Relaxed structures: Fm-3m KF(100) on R-3m RbLuSe2(10-14)

11 cells of KF(100) on 4 of RbLuSe2(10-14), with [013] along [1-210]; the film is strained by +1.9% and −2.9% in the plane and +0.5% along its normal. The learned potential PET-MAD placed the film on the substrate, for up to three pairs of terminations. DFT then relaxed up to 6 Å on each side of the interface, with the rest of the substrate held and the rest of the film rigid, and the same atoms of each slab alone.

The interface (77 F, 77 K, 24 Lu, 24 Rb and 48 Se atoms), relaxed in r2SCAN+rVV10:
250
Lattice="-8.2219 0 0 -4.111 -18.4147 0 0 0 48" pbc="T T F"
Rb -10.27 -9.259 6.633
Rb -6.159 -9.259 6.633
Rb -6.159 -0.051 6.633
Rb -2.048 -0.051 6.633
Se -8.219 -15.697 6.651
Se -4.108 -15.697 6.651
Se -8.219 -6.489 6.651
Se -4.108 -6.489 6.651
Se -8.22 -11.955 7.123
Se -4.109 -11.955 7.123
Se -8.22 -2.747 7.123
Se -4.109 -2.747 7.123
Lu -10.277 -13.933 7.17
Lu -6.166 -13.933 7.17
Lu -6.166 -4.726 7.17
Lu -2.055 -4.726 7.17
Rb -8.22 -16.584 9.92
Rb -4.109 -16.584 9.92
Se -10.276 -13.869 9.861
Se -6.165 -13.869 9.861
Lu -8.223 -11.899 9.947
Lu -4.112 -11.899 9.947
Rb -8.22 -7.376 9.92
Rb -4.109 -7.376 9.92
Se -6.165 -4.662 9.861
Se -2.054 -4.662 9.861
Lu -8.223 -2.692 9.947
Lu -4.112 -2.692 9.947
Se -10.278 -10.004 10.162
Se -6.167 -10.004 10.162
Se -6.167 -0.797 10.162
Se -2.056 -0.797 10.162
Se -8.222 -12.028 12.791
Se -4.111 -12.028 12.791
Se -8.222 -2.821 12.791
Se -4.111 -2.821 12.791
Rb -10.277 -14.714 13.022
Rb -6.166 -14.714 13.022
Lu -10.277 -10.11 13.022
Lu -6.166 -10.11 13.022
Rb -6.166 -5.506 13.022
Rb -2.055 -5.506 13.022
Lu -6.166 -0.903 13.022
Lu -2.055 -0.903 13.022
Se -8.222 -17.399 13.253
Se -4.111 -17.399 13.253
Se -8.222 -8.192 13.253
Se -4.111 -8.192 13.253
Se -10.277 -10.193 15.842
Se -6.166 -10.193 15.842
Se -6.166 -0.986 15.842
Se -2.055 -0.986 15.842
Lu -8.222 -17.482 16.073
Lu -4.111 -17.482 16.073
Rb -8.222 -12.878 16.073
Rb -4.111 -12.878 16.073
Lu -8.222 -8.275 16.073
Lu -4.111 -8.275 16.073
Rb -8.222 -3.671 16.073
Rb -4.111 -3.671 16.073
Se -10.277 -15.564 16.303
Se -6.166 -15.564 16.303
Se -6.166 -6.356 16.303
Se -2.055 -6.356 16.303
Se -8.226 -17.575 18.927
Se -4.119 -17.55 18.895
Se -4.105 -8.357 18.902
Se -8.223 -8.345 18.909
Lu -10.254 -15.666 19.106
Lu -6.205 -15.66 19.103
Rb -10.252 -11.01 19.114
Rb -6.195 -11.013 19.105
Lu -6.155 -6.421 19.113
Rb -6.169 -1.863 19.087
Se -4.119 -13.725 19.177
Lu -2.057 -6.425 19.155
Rb -2.05 -1.863 19.173
Se -8.237 -13.747 19.342
Se -8.225 -4.54 19.33
Se -4.1 -4.523 19.331
Lu -4.137 -13.667 21.807
Se -6.133 -6.485 21.907
Se -10.356 -15.645 21.978
Se -6.125 -15.63 21.969
Rb -12.314 -18.35 22.117
Se -2.059 -6.464 22.05
Lu -8.272 -13.741 22.203
Rb -8.123 -9.147 22.194
Rb -4.083 -9.061 22.186
Lu -8.191 -4.571 22.165
Lu -4.157 -4.466 22.189
Rb -8.172 -18.273 22.268
Se -6.186 -2.591 22.321
Se -10.347 -11.874 22.415
Se -6.148 -11.893 22.408
Se -2.033 -2.672 22.499
F -8.026 -5.051 24.241
F -8.383 -14.049 24.307
F -4.41 -4.566 24.297
K -5.823 -6.657 25.087
K -9.549 -16.549 25.229
K -6.093 -15.016 25.247
K -3.821 -1.662 25.236
K -7.642 -11.61 25.308
F -6.901 -9.059 25.338
K -2.139 -4.848 25.256
K -7.216 -2.893 25.33
F -7.168 -17.562 25.358
K -10.996 -13.273 25.375
K -4.418 -10.213 25.424
K -9.403 -8.422 25.362
K -4.692 -18.274 25.539
F -3.56 -7.714 25.506
F -6.257 -0.541 25.54
F -3.713 -15.804 25.592
F -5.238 -12.629 25.733
F -10.101 -10.809 25.725
F -1.413 -2.35 25.817
K -7.135 -17.537 28.004
K -6.766 -9.12 27.984
F -9.166 -8.166 28.039
K -3.446 -7.489 28.034
F -5.85 -6.535 27.993
F -2.42 -4.968 28.013
F -9.5 -16.556 28.063
K -3.751 -15.779 28.107
F -6.229 -15.042 28.074
F -10.964 -13.304 28.113
F -7.673 -11.64 28.094
F -4.362 -9.98 28.13
K -4.817 -4.121 28.126
F -7.216 -3.291 28.053
F -3.953 -1.674 28.064
K -6.319 -0.663 28.082
F -4.671 -18.308 28.151
K -8.57 -14.112 28.154
K -5.228 -12.521 28.173
K -10.114 -10.769 28.172
K -8.23 -5.731 28.155
K -1.467 -2.407 28.215
K -4.678 -18.321 30.749
F -7.107 -17.484 30.749
K -9.537 -16.647 30.749
F -3.744 -15.81 30.749
K -6.173 -14.973 30.749
F -8.602 -14.136 30.749
K -11.032 -13.299 30.749
F -5.239 -12.462 30.749
K -7.668 -11.625 30.749
F -10.097 -10.788 30.749
K -4.305 -9.951 30.749
F -6.734 -9.114 30.749
K -9.163 -8.277 30.749
F -3.37 -7.44 30.749
K -5.8 -6.603 30.749
F -8.229 -5.766 30.749
K -2.436 -4.929 30.749
F -4.865 -4.092 30.749
K -7.294 -3.255 30.749
F -1.502 -2.418 30.749
K -3.931 -1.581 30.749
F -6.36 -0.744 30.749
F -4.678 -18.321 33.399
K -7.107 -17.484 33.399
F -9.537 -16.647 33.399
K -3.744 -15.81 33.399
F -6.173 -14.973 33.399
K -8.602 -14.136 33.399
F -11.032 -13.299 33.399
K -5.239 -12.462 33.399
F -7.668 -11.625 33.399
K -10.097 -10.788 33.399
F -4.305 -9.951 33.399
K -6.734 -9.114 33.399
F -9.163 -8.277 33.399
K -3.37 -7.44 33.399
F -5.8 -6.603 33.399
K -8.229 -5.766 33.399
F -2.436 -4.929 33.399
K -4.865 -4.092 33.399
F -7.294 -3.255 33.399
K -1.502 -2.418 33.399
F -3.931 -1.581 33.399
K -6.36 -0.744 33.399
K -4.678 -18.321 36.05
F -7.107 -17.484 36.05
K -9.537 -16.647 36.05
F -3.744 -15.81 36.05
K -6.173 -14.973 36.05
F -8.602 -14.136 36.05
K -11.032 -13.299 36.05
F -5.239 -12.462 36.05
K -7.668 -11.625 36.05
F -10.097 -10.788 36.05
K -4.305 -9.951 36.05
F -6.734 -9.114 36.05
K -9.163 -8.277 36.05
F -3.37 -7.44 36.05
K -5.8 -6.603 36.05
F -8.229 -5.766 36.05
K -2.436 -4.929 36.05
F -4.865 -4.092 36.05
K -7.294 -3.255 36.05
F -1.502 -2.418 36.05
K -3.931 -1.581 36.05
F -6.36 -0.744 36.05
F -4.676 -18.319 38.713
K -7.099 -17.476 38.702
F -9.534 -16.645 38.713
K -3.735 -15.802 38.702
F -6.171 -14.971 38.713
K -8.594 -14.128 38.702
F -11.029 -13.297 38.713
K -5.23 -12.454 38.702
F -7.665 -11.623 38.713
K -10.089 -10.78 38.702
F -4.302 -9.949 38.713
K -6.725 -9.105 38.702
F -9.16 -8.275 38.713
K -3.362 -7.431 38.702
F -5.797 -6.601 38.713
K -8.22 -5.757 38.702
F -2.433 -4.927 38.713
K -4.856 -4.083 38.702
F -7.292 -3.253 38.713
K -1.493 -2.409 38.702
F -3.928 -1.579 38.713
K -6.351 -0.735 38.702
F -7.109 -17.485 41.333
F -3.746 -15.811 41.333
F -8.604 -14.137 41.333
F -5.241 -12.463 41.333
F -10.099 -10.789 41.333
F -6.736 -9.115 41.333
F -3.372 -7.441 41.333
F -8.231 -5.766 41.333
F -4.867 -4.093 41.333
F -1.504 -2.418 41.333
F -6.362 -0.744 41.333
K -4.679 -18.32 41.355
K -9.537 -16.646 41.355
K -6.174 -14.972 41.355
K -11.032 -13.298 41.355
K -7.668 -11.624 41.355
K -4.305 -9.95 41.355
K -9.163 -8.276 41.355
K -5.8 -6.602 41.355
K -2.436 -4.928 41.355
K -7.295 -3.254 41.355
K -3.931 -1.58 41.355

The strained slab of Fm-3m KF(100) alone (77 F and 77 K atoms), relaxed in r2SCAN+rVV10:
154
Lattice="-8.2219 0 0 -4.111 -18.4147 0 0 0 30.24" pbc="T T F"
K -4.684 -18.322 7.169
F -7.115 -17.485 7.189
K -9.543 -16.646 7.168
F -3.751 -15.811 7.189
K -6.18 -14.973 7.165
F -8.609 -14.136 7.185
K -11.038 -13.299 7.169
F -5.249 -12.463 7.188
K -7.677 -11.626 7.158
F -10.106 -10.788 7.185
K -4.31 -9.949 7.16
F -6.741 -9.116 7.188
K -9.168 -8.276 7.169
F -3.378 -7.442 7.189
K -5.807 -6.603 7.169
F -8.238 -5.768 7.188
K -2.444 -4.93 7.168
F -4.872 -4.094 7.188
K -7.301 -3.257 7.166
F -1.509 -2.419 7.189
K -3.936 -1.578 7.168
F -6.367 -0.744 7.19
F -4.686 -18.325 9.817
K -7.112 -17.485 9.827
F -9.545 -16.649 9.816
K -3.748 -15.813 9.829
F -6.18 -14.975 9.817
K -8.605 -14.137 9.829
F -11.037 -13.3 9.815
K -5.242 -12.459 9.827
F -7.674 -11.63 9.82
K -10.101 -10.79 9.824
F -4.311 -9.953 9.813
K -6.738 -9.122 9.828
F -9.169 -8.28 9.814
K -3.376 -7.445 9.827
F -5.809 -6.608 9.818
K -8.236 -5.77 9.827
F -2.446 -4.932 9.817
K -4.873 -4.096 9.829
F -7.3 -3.258 9.816
K -1.507 -2.422 9.827
F -3.938 -1.585 9.816
K -6.365 -0.749 9.827
K -4.681 -18.328 12.476
F -7.11 -17.491 12.476
K -9.539 -16.654 12.476
F -3.747 -15.817 12.476
K -6.176 -14.979 12.476
F -8.605 -14.143 12.476
K -11.034 -13.306 12.476
F -5.241 -12.468 12.476
K -7.671 -11.631 12.476
F -10.1 -10.794 12.476
K -4.307 -9.957 12.476
F -6.736 -9.12 12.476
K -9.165 -8.283 12.476
F -3.373 -7.446 12.476
K -5.802 -6.609 12.476
F -8.231 -5.772 12.476
K -2.439 -4.935 12.476
F -4.868 -4.098 12.476
K -7.297 -3.261 12.476
F -1.504 -2.424 12.476
K -3.933 -1.587 12.476
F -6.363 -0.75 12.476
F -4.681 -18.328 15.127
K -7.11 -17.491 15.127
F -9.539 -16.654 15.127
K -3.747 -15.817 15.127
F -6.176 -14.979 15.127
K -8.605 -14.143 15.127
F -11.034 -13.306 15.127
K -5.241 -12.468 15.127
F -7.671 -11.631 15.127
K -10.1 -10.794 15.127
F -4.307 -9.957 15.127
K -6.736 -9.12 15.127
F -9.165 -8.283 15.127
K -3.373 -7.446 15.127
F -5.802 -6.609 15.127
K -8.231 -5.772 15.127
F -2.439 -4.935 15.127
K -4.868 -4.098 15.127
F -7.297 -3.261 15.127
K -1.504 -2.424 15.127
F -3.933 -1.587 15.127
K -6.363 -0.75 15.127
K -4.681 -18.328 17.777
F -7.11 -17.491 17.777
K -9.539 -16.654 17.777
F -3.747 -15.817 17.777
K -6.176 -14.979 17.777
F -8.605 -14.143 17.777
K -11.034 -13.306 17.777
F -5.241 -12.468 17.777
K -7.671 -11.631 17.777
F -10.1 -10.794 17.777
K -4.307 -9.957 17.777
F -6.736 -9.12 17.777
K -9.165 -8.283 17.777
F -3.373 -7.446 17.777
K -5.802 -6.609 17.777
F -8.231 -5.772 17.777
K -2.439 -4.935 17.777
F -4.868 -4.098 17.777
K -7.297 -3.261 17.777
F -1.504 -2.424 17.777
K -3.933 -1.587 17.777
F -6.363 -0.75 17.777
F -4.678 -18.326 20.44
K -7.101 -17.482 20.429
F -9.537 -16.652 20.44
K -3.738 -15.808 20.429
F -6.173 -14.977 20.44
K -8.596 -14.134 20.429
F -11.032 -13.304 20.44
K -5.233 -12.46 20.429
F -7.668 -11.629 20.44
K -10.091 -10.786 20.429
F -4.304 -9.955 20.44
K -6.728 -9.112 20.429
F -9.163 -8.281 20.44
K -3.364 -7.438 20.429
F -5.799 -6.607 20.44
K -8.223 -5.764 20.429
F -2.436 -4.933 20.44
K -4.859 -4.09 20.429
F -7.294 -3.259 20.44
K -1.496 -2.416 20.429
F -3.931 -1.585 20.44
K -6.354 -0.742 20.429
K -4.681 -18.327 23.082
F -7.112 -17.491 23.061
K -9.54 -16.653 23.082
F -3.748 -15.817 23.061
K -6.176 -14.979 23.082
F -8.607 -14.143 23.061
K -11.034 -13.305 23.082
F -5.243 -12.469 23.061
K -7.671 -11.63 23.082
F -10.102 -10.795 23.061
K -4.307 -9.957 23.082
F -6.738 -9.121 23.061
K -9.166 -8.282 23.082
F -3.375 -7.447 23.061
K -5.802 -6.608 23.082
F -8.233 -5.773 23.061
K -2.439 -4.934 23.082
F -4.87 -4.099 23.061
K -7.297 -3.26 23.082
F -1.506 -2.425 23.061
K -3.934 -1.586 23.082
F -6.365 -0.751 23.061
